Relaxed surfaces of Nb5Ga4 (P63/mcm)

Miller indices refer to the conventional cell with roughly a = 8.0 Å, c = 5.4 Å. A slab's termination, or an adsorbate's site, needn't be the most stable one. Unless it was free, the lattice is the bulk crystal's, which may come from another functional.

A (10-10) slab (16 Ga and 20 Nb atoms), relaxed in RPBE with the first 14 atoms held:
36
Lattice="5.4924 0 0 0 8.0504 0 0 0 26.7674" pbc="T T F"
Ga 1.373 2.479 11.683
Ga 4.119 5.572 11.683
Nb 0 0 12.038
Nb 2.746 0 12.038
Nb 4.119 2.896 12.406
Nb 1.373 5.155 12.406
Ga 4.119 0.932 14.362
Nb 1.373 1.766 14.362
Ga 0 4.025 14.362
Ga 2.746 4.025 14.362
Nb 4.119 6.284 14.362
Ga 1.373 7.118 14.362
Nb 4.119 2.896 16.318
Nb 1.373 5.155 16.318
Ga 0 0 6.955
Ga 2.746 0 6.955
Ga 1.373 2.864 7.332
Ga 4.119 5.187 7.332
Nb 4.119 2.369 7.61
Nb 1.373 5.681 7.61
Nb 1.373 0.986 9.342
Nb 4.119 7.065 9.342
Nb 0 4.025 9.728
Nb 2.746 4.025 9.728
Ga 4.119 1.55 10.111
Ga 1.373 6.501 10.111
Nb 0 0 16.727
Nb 2.746 0 16.727
Ga 1.373 2.47 16.93
Ga 4.119 5.58 16.93
Nb 0 4.025 18.765
Nb 2.746 4.025 18.765
Ga 4.119 1.592 19.107
Ga 1.373 6.458 19.107
Nb 1.373 1.094 19.163
Nb 4.119 6.957 19.163

A (10-10) slab (16 Ga and 20 Nb atoms), relaxed in RPBE with the first 24 atoms held:
36
Lattice="5.4924 0 0 0 8.0504 0 0 0 26.7674" pbc="T T F"
Ga 0 0 5.705
Ga 2.746 0 5.705
Ga 1.373 2.864 6.082
Ga 4.119 5.187 6.082
Nb 4.119 2.369 6.36
Nb 1.373 5.681 6.36
Nb 1.373 0.986 8.092
Nb 4.119 7.065 8.092
Nb 0 4.025 8.478
Nb 2.746 4.025 8.478
Ga 4.119 1.55 8.861
Ga 1.373 6.501 8.861
Ga 1.373 2.479 10.433
Ga 4.119 5.572 10.433
Nb 0 0 10.788
Nb 2.746 0 10.788
Nb 4.119 2.896 11.156
Nb 1.373 5.155 11.156
Ga 4.119 0.932 13.112
Nb 1.373 1.766 13.112
Ga 0 4.025 13.112
Ga 2.746 4.025 13.112
Nb 4.119 6.284 13.112
Ga 1.373 7.118 13.112
Nb 4.119 2.812 15.153
Nb 1.373 5.238 15.153
Nb 0 0 15.479
Nb 2.746 0 15.479
Ga 1.373 2.516 15.667
Ga 4.119 5.534 15.667
Nb 0 4.025 17.57
Nb 2.746 4.025 17.57
Nb 1.373 1.121 17.869
Nb 4.119 6.929 17.869
Ga 4.119 1.579 17.973
Ga 1.373 6.471 17.973

A (10-10) slab with OH added as an adsorbate (16 Ga, 1 H, 20 Nb and 1 O atoms), relaxed in RPBE with the first 24 atoms held:
38
Lattice="5.4924 0 0 0 8.0504 0 0 0 26.7674" pbc="T T F"
Ga 0 0 5.705
Ga 2.746 0 5.705
Ga 1.373 2.864 6.082
Ga 4.119 5.187 6.082
Nb 4.119 2.369 6.36
Nb 1.373 5.681 6.36
Nb 1.373 0.986 8.092
Nb 4.119 7.065 8.092
Nb 0 4.025 8.478
Nb 2.746 4.025 8.478
Ga 4.119 1.55 8.861
Ga 1.373 6.501 8.861
Ga 1.373 2.479 10.433
Ga 4.119 5.572 10.433
Nb 0 0 10.788
Nb 2.746 0 10.788
Nb 4.119 2.896 11.156
Nb 1.373 5.155 11.156
Ga 4.119 0.932 13.112
Nb 1.373 1.766 13.112
Ga 0 4.025 13.112
Ga 2.746 4.025 13.112
Nb 4.119 6.284 13.112
Ga 1.373 7.118 13.112
Nb 4.121 2.865 15.094
Nb 1.265 5.226 15.189
Nb 0.024 8.024 15.421
Nb 2.768 0.045 15.481
Ga 1.363 2.469 15.728
Ga 4.004 5.559 15.712
Ga 4.256 1.456 17.568
Nb 2.901 3.859 17.621
Nb 0.108 4.075 17.574
Ga 1.852 6.402 17.881
Nb 4.666 6.869 17.865
Nb 1.514 1.044 18.035
O 1.428 2.994 19.094
H 1.435 3.153 20.052

A (10-10) slab (16 Ga and 20 Nb atoms), relaxed in RPBE with the first 24 atoms held:
36
Lattice="5.4924 0 0 0 8.0504 0 0 0 26.7674" pbc="T T F"
Ga 0 0 5.705
Ga 2.746 0 5.705
Ga 1.373 2.864 6.082
Ga 4.119 5.187 6.082
Nb 4.119 2.369 6.36
Nb 1.373 5.681 6.36
Nb 1.373 0.986 8.092
Nb 4.119 7.065 8.092
Nb 0 4.025 8.478
Nb 2.746 4.025 8.478
Ga 4.119 1.55 8.861
Ga 1.373 6.501 8.861
Ga 1.373 2.479 10.433
Ga 4.119 5.572 10.433
Nb 0 0 10.788
Nb 2.746 0 10.788
Nb 4.119 2.896 11.156
Nb 1.373 5.155 11.156
Ga 4.119 0.932 13.112
Nb 1.373 1.766 13.112
Ga 0 4.025 13.112
Ga 2.746 4.025 13.112
Nb 4.119 6.284 13.112
Ga 1.373 7.118 13.112
Nb 4.089 2.847 15.132
Nb 1.282 5.238 15.191
Nb 0.041 8.026 15.421
Nb 2.773 0.052 15.494
Ga 1.326 2.49 15.695
Ga 4.016 5.566 15.729
Nb 2.894 3.813 17.567
Nb 0.164 4.103 17.573
Ga 4.389 1.51 17.759
Nb 1.646 1.01 17.902
Nb 4.725 6.893 17.872
Ga 1.923 6.357 17.998
